Relaxed point defects in Ta2Mo2C3 (C2/m)

Each is one defect in a periodic cell, named by the atoms that it adds and removes. Nearby atoms may have rearranged, and its site needn't be the most stable one. Unless it was free, the lattice is the bulk crystal's, which may come from another functional.

Si in place of one Ta atom (C27Mo18SiTa17), relaxed in r2SCAN:
63
Lattice="0 -9.2873 0 -6.2353 4.6436 5.2366 -9.1759 0 -5.26" pbc="T T T"
Mo -8.173 -6.217 -3.322
Mo -8.173 -3.07 -3.322
Mo -8.232 0 -3.312
Mo -6.18 -7.735 -1.957
Mo -11.255 -6.212 -1.972
Mo -11.255 -3.075 -1.972
Mo -6.18 -1.552 -1.957
Mo -6.165 -4.644 -1.944
Mo -11.269 0 -1.949
C -2.287 -7.744 -1.277
C -7.435 -6.2 -1.284
C -2.286 -4.644 -1.286
C -7.435 -3.087 -1.284
C -12.561 -1.557 -1.299
C -2.287 -1.544 -1.277
C -7.452 0 -1.296
C -12.561 1.557 -1.299
C -12.49 -4.644 -1.249
Ta -3.747 -6.191 -0.681
Ta -8.874 -4.644 -0.707
Ta -13.993 -3.104 -0.672
Ta -3.747 -3.097 -0.681
Ta -8.903 -1.553 -0.685
Ta -14.008 0 -0.684
Ta -3.745 0 -0.684
Ta -8.903 1.553 -0.685
Ta -13.993 3.104 -0.672
C -10.341 -6.11 0.03
C -5.137 -4.644 0.007
C -10.341 -3.177 0.03
C -5.145 -1.548 -0.014
C -10.287 0 -0.002
C -5.145 1.548 -0.014
Si -11.611 -4.644 0.499
Ta -1.397 -7.735 0.683
Ta -6.54 -6.19 0.668
Ta -1.388 -4.644 0.673
Ta -6.54 -3.097 0.668
Ta -1.397 -1.552 0.683
Ta -11.686 -1.545 0.666
Ta -6.546 0 0.653
Ta -11.686 1.545 0.666
C -13.022 -3.217 1.239
C -13.022 3.217 1.239
C -2.851 -6.192 1.265
C -8.001 -4.644 1.265
C -2.851 -3.096 1.265
C -7.989 -1.542 1.266
C -13.133 0 1.271
C -2.857 0 1.271
C -7.989 1.542 1.266
Mo -4.101 -4.644 1.946
Mo -9.252 -3.083 1.924
Mo -4.132 -1.551 1.931
Mo -9.273 0 1.924
Mo -4.132 1.551 1.931
Mo -9.252 3.083 1.924
Mo -7.233 -4.644 3.308
Mo -7.242 -1.558 3.296
Mo -7.242 1.558 3.296
C -6.233 -4.644 5.229
C -6.231 -1.549 5.232
C -6.231 1.549 5.232
